Relaxed surfaces of AlGaN2 (I-42d)

Miller indices refer to the conventional cell with roughly a = 4.4 Å, c = 8.9 Å. A slab's termination, or an adsorbate's site, needn't be the most stable one. Unless it was free, the lattice is the bulk crystal's, which may come from another functional.

A (110) slab (8 Al, 8 Ga and 16 N atoms), relaxed in r2SCAN:
32
Lattice="5.4308 0 0 -1.8145 5.1187 0 0 0 24.9865" pbc="T T F"
N -0.884 4.419 6.968
N 2.771 1.92 7.05
Ga 2.558 0.108 7.206
Al 4.387 2.656 7.208
N 0.049 1.929 8.52
Al 1.822 2.553 8.524
Ga -1.804 5.108 8.53
N 1.813 4.431 8.61
N 2.7 1.88 10.096
Ga -0.895 2.549 10.155
N -0.869 4.5 10.18
Al 0.919 5.108 10.158
N -0.006 1.874 11.748
Ga 1.827 2.547 11.702
N 1.849 4.499 11.675
Al -1.795 5.105 11.705
N -0.914 4.434 13.239
N 2.756 1.94 13.312
Al -0.888 2.546 13.281
Ga 0.919 5.106 13.284
N 0.038 1.941 14.806
Al 1.826 2.549 14.829
Ga -1.803 5.108 14.832
N 1.793 4.439 14.89
N 2.721 1.871 16.377
Ga -0.897 2.549 16.456
N -0.859 4.488 16.466
Al 0.915 5.112 16.462
Al 5.294 0.096 17.779
Ga 1.651 2.668 17.78
N 1.863 4.48 17.936
N 0.023 1.86 18.018

A (102) slab (14 Al, 14 Ga and 28 N atoms), relaxed in r2SCAN:
56
Lattice="4.4316 0 0 0 12.54 0 0 0 23.4238" pbc="T T F"
N 1.17 3.172 6.966
N 1.222 6.273 7.006
N 1.104 12.535 7.015
N 1.151 9.367 7.056
Ga 2.03 1.568 7.196
Al 2.048 4.71 7.204
Al 2.05 7.837 7.218
Ga 2.035 10.964 7.214
Al 0.012 -0.001 8.533
Ga 0.02 3.13 8.529
Ga 0.023 6.272 8.523
N 3.364 7.875 8.53
Al 0.017 9.409 8.53
N 3.358 1.531 8.603
N 3.313 4.7 8.566
N 3.411 10.973 8.568
N 1.123 0.043 10.1
N 1.186 3.136 10.141
N 1.068 9.406 10.141
Al 2.238 1.568 10.154
Al 2.241 4.702 10.154
N 1.13 6.23 10.179
Ga 2.234 7.839 10.158
Ga 2.232 10.975 10.158
Ga 0.031 0.004 11.714
N 3.296 1.57 11.712
Ga 0.031 3.136 11.71
N 3.351 4.743 11.674
Al 0.028 6.272 11.71
N 3.406 7.84 11.712
Al 0.028 9.409 11.714
N 3.351 10.937 11.75
N 1.13 9.451 13.245
N 1.186 0.004 13.283
Al 2.238 1.572 13.27
N 1.123 3.098 13.324
Ga 2.232 4.705 13.266
N 1.068 6.274 13.283
Ga 2.234 7.841 13.266
Al 2.241 10.978 13.27
N 3.358 1.61 14.821
Ga 0.02 0.011 14.895
Al 0.012 3.141 14.891
N 3.411 4.707 14.856
Al 0.017 6.272 14.893
N 3.364 7.806 14.894
Ga 0.023 9.409 14.901
N 3.313 10.98 14.857
Ga 2.03 1.572 16.228
Ga 2.035 4.716 16.21
Al 2.05 7.844 16.206
Al 2.048 10.971 16.22
N 1.104 3.145 16.409
N 1.151 6.313 16.368
N 1.222 9.407 16.418
N 1.17 12.509 16.458
